Relaxed structures from a DFT study of an O dangling bond (backed by two Hf) near the interface of amorphous HfO2 on monolayer WS2

They can include metastable forms and reference structures, such as a clean host or a free molecule. Learned potentials proposed many of the starting structures, and made any amorphous part.

A reaction's end (H10Hf46O96S32W16), relaxed in HSE06+D3(BJ):
200
Lattice="12.6808 0 0 0 10.9819 0 0 0 19.6542" pbc="T T T"
S 1.196 6.811 1.536
S 10.703 6.802 1.544
S 2.782 9.572 1.542
S 12.291 9.576 1.531
S 1.187 1.323 1.557
S 4.354 1.324 1.554
S 7.53 1.325 1.558
S 10.702 1.331 1.587
S 2.769 4.059 1.564
S 5.943 4.062 1.552
S 9.125 4.06 1.565
S 12.292 4.06 1.555
S 4.349 6.825 1.564
S 7.533 6.809 1.558
S 5.938 9.566 1.563
S 9.093 9.597 1.583
W 2.77 0.411 3.109
W 5.939 0.41 3.109
W 9.104 0.422 3.127
W 12.295 0.402 3.112
W 1.19 3.148 3.119
W 4.36 3.152 3.108
W 7.527 3.156 3.105
W 10.71 3.167 3.124
W 2.774 5.897 3.1
W 5.945 5.898 3.101
W 9.113 5.899 3.1
W 12.298 5.9 3.093
W 1.194 8.643 3.08
W 7.515 8.64 3.104
W 10.71 8.646 3.08
W 4.357 8.652 3.108
S 1.199 6.819 4.643
S 4.361 6.814 4.648
S 10.701 6.817 4.63
S 9.116 9.533 4.625
S 12.298 9.537 4.626
S 2.765 9.555 4.65
S 1.185 1.313 4.662
S 4.355 1.323 4.66
S 7.51 1.334 4.668
S 10.7 1.326 4.665
S 2.784 4.073 4.66
S 5.944 4.074 4.651
S 9.11 4.08 4.661
S 12.298 4.092 4.661
S 7.528 6.813 4.651
S 5.94 9.56 4.666
H 9.027 10.124 6.701
H 11.267 7.449 6.976
O 2.491 2.054 7.226
H 9.014 3.417 7.151
O 12.06 2.591 7.345
O 11.903 10.685 7.272
O 12.141 7.537 7.363
O 9.161 10.795 7.375
H 6.302 5.446 7.473
Hf 10.727 1.214 7.562
O 1.608 4.788 7.625
O 6.73 6.309 7.579
O 3.643 6.641 7.669
O 5.338 3.909 7.821
O 4.316 9.821 7.832
O 8.951 2.833 7.92
O 1.914 9.803 7.965
Hf 3.103 0.547 8.324
O 5.183 1.119 8.268
Hf 1.049 2.88 8.339
Hf 3.605 4.752 8.309
O 11.014 5.031 8.339
Hf 12.659 9.31 8.405
O 7.573 9 8.502
Hf 0.111 5.846 8.573
Hf 3.259 8.254 8.642
Hf 6.599 2.619 8.679
Hf 5.988 10.239 8.853
O 1.296 7.547 9.064
O 7.508 0.698 9.268
O 1.067 1.145 9.306
Hf 7.217 7.07 9.277
O 9.118 6.449 9.445
O 10.716 8.854 9.417
Hf 9.117 10.07 9.424
O 10.474 0.734 9.459
O 2.972 3.228 9.598
O 7.504 4.403 9.584
Hf 9.629 4.425 9.612
O 5.31 8.103 9.583
O 0.561 4.278 9.882
O 3.742 5.546 10.197
O 3.181 0.195 10.328
O 0.449 9.736 10.356
O 5.97 2.563 10.547
O 12.218 6.563 10.464
O 11.118 3.209 10.594
O 3.075 8.301 10.759
O 5.801 10.584 10.784
O 8.47 8.55 10.873
O 8.568 2.661 11.048
Hf 10.234 7.363 10.951
O 6.512 6.238 11.097
Hf 1.185 0.548 11.195
Hf 0.891 7.977 11.177
Hf 10.323 1.586 11.34
Hf 4.639 6.995 11.303
O 8.897 10.938 11.332
Hf 7.123 1.08 11.435
O 10.279 5.357 11.384
Hf 3.004 3.991 11.481
Hf 6.886 4.178 11.584
Hf 12.223 4.685 11.639
Hf 4.059 10.213 11.867
O 1.55 5.394 11.977
O 1.829 2.312 12.104
O 11.656 8.285 12.132
O 12.06 0.787 12.211
O 4.94 4.259 12.322
O 5.247 8.615 12.5
O 2.089 10.245 12.477
Hf 8.291 9.31 12.783
O 4.573 0.669 13.038
O 9.309 7.413 13.02
O 1.554 7.881 13.018
O 6.902 2.444 13.069
O 8.219 4.707 13.081
O 3.81 6.552 13.159
O 7.151 10.882 13.172
O 9.833 1.719 13.321
O 12.339 3.595 13.372
O 9.971 9.844 13.565
O 2.838 4.03 13.696
O 12.229 6.168 13.662
Hf 1.828 6.077 13.987
Hf 1.367 2.613 14.142
Hf 11.099 7.966 14.066
Hf 11.203 0.385 14.158
O 6.074 5.991 14.242
Hf 8.579 3.045 14.315
Hf 5.06 7.771 14.341
Hf 5.939 0.934 14.43
O 7.22 8.336 14.427
Hf 1.639 9.46 14.367
Hf 4.689 4.505 14.472
Hf 8.109 6.326 14.452
O 12.296 9.621 14.515
O 1.754 0.558 14.66
O 3.595 9.116 14.814
O 4.849 2.533 15.154
Hf 11.616 4.796 15.183
O 10.061 6.213 15.165
O 0.988 4.563 15.319
O 12.485 1.77 15.354
O 1.394 7.55 15.354
O 10.234 3.292 15.472
O 3.47 5.838 15.497
O 7.589 1.775 15.559
O 7.881 4.576 15.556
O 5.754 10.311 15.611
O 10.224 0.548 15.844
O 10.113 8.716 15.929
O 2.321 2.608 16.101
O 5.236 7.822 16.41
O 12.075 6.488 16.47
O 5.352 4.547 16.601
O 7.922 7.03 16.566
Hf 6.995 8.952 16.605
O 1.693 9.688 16.624
Hf 1.337 0.743 16.705
Hf 3.863 9.518 16.842
Hf 11.279 2.098 17.049
Hf 4.289 2.454 17.106
O 11.89 4.071 17.167
Hf 10.31 7.128 17.152
O 3.368 0.562 17.295
Hf 1.288 3.985 17.291
Hf 0.942 7.706 17.253
O 8.162 10.407 17.299
O 12.144 0.152 17.432
Hf 7.277 5.085 17.374
Hf 10.382 10.173 17.389
Hf 7.824 1.513 17.52
Hf 3.865 5.977 17.47
O 3.089 7.917 17.827
O 5.86 1.524 17.91
O 1.728 5.894 17.883
O 11.853 8.46 17.937
O 0.621 2.223 18.017
O 7.846 3.404 18.132
O 3.32 3.978 18.056
O 5.514 9.74 18.097
O 9.805 1.291 18.21
O 9.258 5.636 18.217
H 5.646 10.698 18.245
H 9.65 4.853 18.607
O 5.704 6.002 18.573
O 9.495 8.539 18.562
H 7.567 8.178 18.796
H 6.84 8.377 18.849
H 5.868 6.6 19.304
H 10.034 8.37 19.34

A reaction's end (H10Hf46O96S32W16), relaxed in HSE06+D3(BJ):
200
Lattice="12.6808 0 0 0 10.9819 0 0 0 19.6542" pbc="T T T"
S 1.184 6.805 1.536
S 10.692 6.797 1.545
S 2.771 9.566 1.542
S 12.279 9.571 1.531
S 1.176 1.317 1.557
S 4.342 1.319 1.554
S 7.519 1.32 1.558
S 10.691 1.325 1.588
S 2.757 4.053 1.563
S 5.932 4.056 1.552
S 9.114 4.055 1.565
S 12.28 4.055 1.555
S 4.338 6.82 1.563
S 7.522 6.805 1.558
S 5.926 9.56 1.563
S 9.082 9.591 1.584
W 2.758 0.406 3.108
W 5.928 0.405 3.109
W 9.093 0.416 3.128
W 12.284 0.396 3.113
W 1.179 3.143 3.118
W 4.349 3.146 3.107
W 7.516 3.151 3.105
W 10.699 3.163 3.124
W 2.763 5.891 3.1
W 5.933 5.892 3.101
W 9.101 5.894 3.1
W 12.286 5.895 3.093
W 1.183 8.637 3.08
W 4.346 8.646 3.107
W 7.504 8.635 3.104
W 10.699 8.641 3.081
S 1.188 6.814 4.643
S 4.349 6.809 4.648
S 10.69 6.812 4.631
S 2.754 9.549 4.65
S 9.105 9.528 4.626
S 12.287 9.532 4.626
S 1.174 1.308 4.662
S 4.344 1.318 4.66
S 7.499 1.329 4.669
S 10.689 1.321 4.665
S 2.773 4.068 4.66
S 5.932 4.069 4.651
S 9.099 4.075 4.662
S 12.287 4.087 4.661
S 7.516 6.808 4.651
S 5.928 9.555 4.666
H 9.024 10.123 6.701
H 11.263 7.449 6.978
O 2.49 2.053 7.225
H 9.012 3.417 7.151
O 12.058 2.591 7.344
O 11.902 10.685 7.272
O 12.139 7.537 7.363
O 9.16 10.794 7.375
H 6.3 5.445 7.473
Hf 10.725 1.214 7.561
O 1.607 4.788 7.625
O 6.728 6.308 7.579
O 3.642 6.641 7.669
O 5.337 3.909 7.821
O 4.315 9.821 7.831
O 8.949 2.832 7.92
O 1.913 9.803 7.965
Hf 3.102 0.547 8.324
O 5.182 1.119 8.267
Hf 1.047 2.88 8.338
Hf 3.604 4.752 8.308
O 11.013 5.03 8.339
Hf 12.658 9.31 8.405
O 7.572 9 8.502
Hf 0.11 5.846 8.572
Hf 3.258 8.254 8.641
Hf 6.598 2.619 8.679
Hf 5.987 10.239 8.853
O 1.295 7.547 9.063
O 7.507 0.698 9.268
O 1.066 1.145 9.306
Hf 7.216 7.07 9.277
O 9.118 6.449 9.445
O 10.715 8.854 9.417
Hf 9.116 10.069 9.424
O 10.473 0.733 9.458
O 2.971 3.228 9.598
O 7.503 4.403 9.584
Hf 9.628 4.424 9.612
O 5.309 8.103 9.583
O 0.56 4.278 9.881
O 3.741 5.546 10.197
O 3.18 0.195 10.327
O 0.449 9.736 10.355
O 5.97 2.562 10.546
O 12.217 6.563 10.463
O 11.117 3.209 10.593
O 3.073 8.301 10.758
O 5.8 10.584 10.783
O 8.469 8.55 10.873
O 8.568 2.661 11.047
Hf 10.233 7.362 10.951
O 6.511 6.238 11.097
Hf 1.184 0.547 11.194
Hf 0.89 7.976 11.176
Hf 10.322 1.585 11.339
Hf 4.638 6.995 11.303
O 8.896 10.938 11.331
Hf 7.122 1.08 11.434
O 10.278 5.357 11.384
Hf 3.003 3.991 11.481
Hf 6.885 4.178 11.583
Hf 12.222 4.684 11.638
Hf 4.058 10.213 11.866
O 1.55 5.394 11.976
O 1.829 2.312 12.104
O 11.655 8.284 12.131
O 12.059 0.787 12.211
O 4.939 4.259 12.321
O 5.246 8.615 12.5
O 2.089 10.245 12.476
Hf 8.291 9.31 12.783
O 4.572 0.669 13.037
O 9.308 7.413 13.019
O 1.553 7.881 13.017
O 6.902 2.444 13.068
O 8.219 4.707 13.081
O 3.809 6.552 13.159
O 7.15 10.881 13.172
O 9.832 1.719 13.321
O 12.339 3.595 13.371
O 9.97 9.844 13.565
O 2.837 4.03 13.695
O 12.229 6.168 13.662
Hf 1.828 6.077 13.986
Hf 1.366 2.613 14.142
Hf 11.099 7.966 14.065
Hf 11.202 0.386 14.157
O 6.073 5.991 14.241
Hf 8.579 3.045 14.314
Hf 5.059 7.771 14.341
Hf 5.938 0.934 14.429
O 7.22 8.336 14.427
Hf 1.638 9.461 14.366
Hf 4.688 4.505 14.471
Hf 8.109 6.326 14.452
O 12.295 9.622 14.515
O 1.754 0.558 14.66
O 3.594 9.116 14.813
O 4.849 2.534 15.153
Hf 11.616 4.796 15.182
O 10.061 6.214 15.165
O 0.987 4.564 15.319
O 12.485 1.771 15.354
O 1.393 7.551 15.353
O 10.234 3.293 15.472
O 3.469 5.838 15.496
O 7.589 1.775 15.558
O 7.88 4.576 15.556
O 5.753 10.311 15.61
O 10.224 0.549 15.843
O 10.113 8.716 15.929
O 2.321 2.609 16.1
O 5.235 7.822 16.409
O 12.074 6.488 16.47
O 5.351 4.547 16.599
O 7.922 7.031 16.566
Hf 6.995 8.952 16.605
O 1.693 9.688 16.623
Hf 1.337 0.744 16.705
Hf 3.862 9.519 16.842
Hf 11.279 2.099 17.049
Hf 4.289 2.455 17.105
O 11.889 4.071 17.167
Hf 10.309 7.128 17.152
O 3.368 0.562 17.294
Hf 1.287 3.985 17.29
Hf 0.941 7.707 17.253
O 8.162 10.406 17.298
O 12.144 0.153 17.431
Hf 7.277 5.084 17.374
Hf 10.382 10.173 17.389
Hf 7.824 1.513 17.518
Hf 3.864 5.977 17.47
O 3.088 7.918 17.826
O 5.86 1.523 17.909
O 1.728 5.894 17.882
O 11.854 8.46 17.936
O 0.621 2.223 18.017
O 7.844 3.403 18.132
O 3.32 3.978 18.055
O 5.514 9.74 18.096
O 9.804 1.292 18.209
O 9.258 5.634 18.215
H 5.646 10.699 18.242
H 9.651 4.851 18.605
O 5.703 6.001 18.573
O 9.499 8.54 18.564
H 7.566 8.178 18.795
H 6.839 8.38 18.85
H 5.866 6.592 19.309
H 10.043 8.372 19.338
